Relaxed crystal structures

GdSc3(BO3)4 (R32), relaxed in r2SCAN:
{"group": "R32", "cell": {"a": 9.769, "c": 7.893}, "sites": [["Gd", "3a", 0, 0, 0], ["Sc", "9d", 0.5461, 0, 0], ["B", "3b", 0, 0, 0.5], ["B", "9e", 0.4531, 0, 0.5], ["O", "9e", 0.5935, 0, 0.5], ["O", "9e", 0.8594, 0, 0.5], ["O", "18f", 0.0177, 0.2074, 0.1771]]}

YFe3(BO3)4 (R32), relaxed in r2SCAN:
{"group": "R32", "cell": {"a": 9.546, "c": 7.562}, "sites": [["Y", "3a", 0, 0, 0], ["Fe", "9d", 0.5482, 0, 0], ["B", "3b", 0, 0, 0.5], ["B", "9e", 0.4498, 0, 0.5], ["O", "9e", 0.5934, 0, 0.5], ["O", "9e", 0.856, 0, 0.5], ["O", "18f", 0.0233, 0.2097, 0.1811]]}

YTi3(BO3)4 (R32), relaxed in r2SCAN:
{"group": "R32", "cell": {"a": 9.611, "c": 7.732}, "sites": [["Y", "3a", 0, 0, 0], ["Ti", "9d", 0.5494, 0, 0], ["B", "3b", 0, 0, 0.5], ["B", "9e", 0.45, 0, 0.5], ["O", "9e", 0.5927, 0, 0.5], ["O", "9e", 0.8567, 0, 0.5], ["O", "18f", 0.0218, 0.2089, 0.178]]}

LuSc3(BO3)4 (R32), relaxed in r2SCAN:
{"group": "R32", "cell": {"a": 9.715, "c": 7.843}, "sites": [["Lu", "3a", 0, 0, 0], ["Sc", "9d", 0.5438, 0, 0], ["B", "3b", 0, 0, 0.5], ["B", "9e", 0.4563, 0, 0.5], ["O", "9e", 0.5967, 0, 0.5], ["O", "9e", 0.8592, 0, 0.5], ["O", "18f", 0.0151, 0.2027, 0.1733]]}

LuTi3(BO3)4 (R32), relaxed in r2SCAN:
{"group": "R32", "cell": {"a": 9.583, "c": 7.713}, "sites": [["Lu", "3a", 0, 0, 0], ["Ti", "9d", 0.5484, 0, 0], ["B", "3b", 0, 0, 0.5], ["B", "9e", 0.4512, 0, 0.5], ["O", "9e", 0.5941, 0, 0.5], ["O", "9e", 0.8571, 0, 0.5], ["O", "18f", 0.0209, 0.2066, 0.1752]]}

GdTi3(BO3)4 (R32), relaxed in r2SCAN:
{"group": "R32", "cell": {"a": 9.641, "c": 7.754}, "sites": [["Gd", "3a", 0, 0, 0], ["Ti", "9d", 0.5502, 0, 0], ["B", "3b", 0, 0, 0.5], ["B", "9e", 0.4486, 0, 0.5], ["O", "9e", 0.5913, 0, 0.5], ["O", "9e", 0.8573, 0, 0.5], ["O", "18f", 0.023, 0.2111, 0.1796]]}

ScBO3 (R32), relaxed in r2SCAN:
{"group": "R32", "cell": {"a": 9.657, "c": 7.797}, "sites": [["Sc", "3a", 0, 0, 0], ["Sc", "9d", 0.5415, 0, 0], ["B", "3b", 0, 0, 0.5], ["B", "9e", 0.4597, 0, 0.5], ["O", "9e", 0.6002, 0, 0.5], ["O", "9e", 0.859, 0, 0.5], ["O", "18f", 0.0124, 0.1979, 0.1698]]}
